Relaxed surfaces of Mn5Co3 (P4/mmm)

Miller indices refer to the conventional cell with roughly a = 2.9 Å, c = 11.6 Å. A slab's termination, or an adsorbate's site, needn't be the most stable one. Unless it was free, the lattice is the bulk crystal's, which may come from another functional.

A (001) slab (3 Co and 5 Mn atoms, net moment 4 μB), relaxed in RPBE with the first 4 atoms held:
8
Lattice="2.9488 0 0 0 2.9488 0 0 0 24.1904" pbc="T T F"
Mn 1.474 1.474 5.874
Co 0 0 7.29
Mn 1.474 1.474 8.748
Mn 0 0 10.13
Co 1.474 1.474 11.554
Mn 0 0 12.966
Co 1.474 1.474 14.393
Mn 0 0 15.809

A (001) slab with O added as an adsorbate (15 Co, 25 Mn and 1 O atoms, net moment 19.6 μB), relaxed in RPBE with the first 20 atoms held:
41
Lattice="2.9488 5.8975 0 -5.8975 2.9488 0 0 0 24.1904" pbc="T T F"
Mn -1.474 1.474 5.874
Mn -4.423 4.423 5.874
Mn -1.474 4.423 5.874
Mn 1.474 4.423 5.874
Mn -1.474 7.372 5.874
Co 0 0 7.29
Co -2.949 2.949 7.29
Co 0 2.949 7.29
Co -2.949 5.898 7.29
Co 0 5.898 7.29
Mn -1.474 1.474 8.748
Mn -4.423 4.423 8.748
Mn -1.474 4.423 8.748
Mn 1.474 4.423 8.748
Mn -1.474 7.372 8.748
Mn 0 0 10.13
Mn -2.949 2.949 10.13
Mn 0 2.949 10.13
Mn -2.949 5.898 10.13
Mn 0 5.898 10.13
Co -1.474 1.473 11.545
Co -4.42 4.424 11.548
Co -1.476 4.425 11.548
Co 1.477 4.421 11.548
Co -1.476 7.369 11.548
Mn -2.954 2.955 12.96
Mn 0.009 2.954 12.959
Mn -2.948 5.896 12.969
Mn -0.007 5.89 12.96
Mn -2.941 8.837 12.959
Co -1.472 1.471 14.286
Co -4.41 4.408 14.401
Co -1.46 4.433 14.4
Co 1.463 4.41 14.4
Co -1.484 7.382 14.4
Mn -0.014 0.014 15.825
Mn -2.928 2.928 15.824
Mn -0.015 2.929 15.824
Mn -2.947 5.895 15.802
Mn 0.02 5.912 15.824
O -1.469 1.468 16.381

A (001) slab with O added as an adsorbate (15 Co, 25 Mn and 1 O atoms, net moment 20.4 μB), relaxed in RPBE with the first 20 atoms held:
41
Lattice="2.9488 5.8975 0 -5.8975 2.9488 0 0 0 24.1904" pbc="T T F"
Mn 0 0 5.88
Mn -2.949 2.949 5.88
Mn 0 2.949 5.88
Mn -2.949 5.898 5.88
Mn 0 5.898 5.88
Co -1.474 1.474 7.297
Co -4.423 4.423 7.297
Co -1.474 4.423 7.297
Co 1.474 4.423 7.297
Co -1.474 7.372 7.297
Mn 0 0 8.725
Mn -2.949 2.949 8.725
Mn 0 2.949 8.725
Mn -2.949 5.898 8.725
Mn 0 5.898 8.725
Co -1.474 1.474 10.136
Co -4.423 4.423 10.136
Co -1.474 4.423 10.136
Co 1.474 4.423 10.136
Co -1.474 7.372 10.136
Mn 0 -0.001 11.566
Mn -0.002 2.946 11.557
Mn -2.951 2.951 11.557
Mn -2.947 5.9 11.557
Mn 0.003 5.895 11.557
Mn -1.486 1.489 12.944
Mn -4.409 4.435 12.944
Mn 1.46 4.412 12.945
Mn -1.463 7.357 12.946
Mn -1.475 4.424 12.957
Co 0.001 0 14.295
Co -2.944 2.938 14.416
Co 0.011 2.953 14.414
Co -2.962 5.893 14.416
Co -0.004 5.909 14.415
Mn -1.452 1.453 15.839
Mn -4.445 4.402 15.839
Mn -1.474 4.423 15.822
Mn 1.496 4.445 15.839
Mn -1.495 7.394 15.84
O -0.001 0.001 16.42

A (001) slab (15 Co and 25 Mn atoms, net moment 19.9 μB), relaxed in RPBE with the first 20 atoms held:
40
Lattice="2.9488 5.8975 0 -5.8975 2.9488 0 0 0 24.1904" pbc="T T F"
Mn -1.474 1.474 5.874
Mn -4.423 4.423 5.874
Mn -1.474 4.423 5.874
Mn 1.474 4.423 5.874
Mn -1.474 7.372 5.874
Co 0 0 7.29
Co -2.949 2.949 7.29
Co 0 2.949 7.29
Co -2.949 5.898 7.29
Co 0 5.898 7.29
Mn -1.474 1.474 8.748
Mn -4.423 4.423 8.748
Mn -1.474 4.423 8.748
Mn 1.474 4.423 8.748
Mn -1.474 7.372 8.748
Mn 0 0 10.13
Mn -2.949 2.949 10.13
Mn 0 2.949 10.13
Mn -2.949 5.898 10.13
Mn 0 5.898 10.13
Co -1.474 1.474 11.556
Co -4.423 4.423 11.555
Co -1.474 4.423 11.555
Co 1.474 4.423 11.555
Co -1.474 7.372 11.555
Mn 0 0 12.966
Mn -2.948 2.948 12.966
Mn 0 2.948 12.966
Mn -2.948 5.897 12.965
Mn 0.001 5.897 12.966
Co -1.474 1.474 14.394
Co -4.423 4.423 14.392
Co -1.474 4.423 14.392
Co 1.475 4.423 14.392
Co -1.474 7.371 14.392
Mn -5.897 2.948 15.808
Mn -2.948 2.948 15.808
Mn 0.001 2.948 15.808
Mn -2.948 5.897 15.807
Mn 0 5.897 15.808
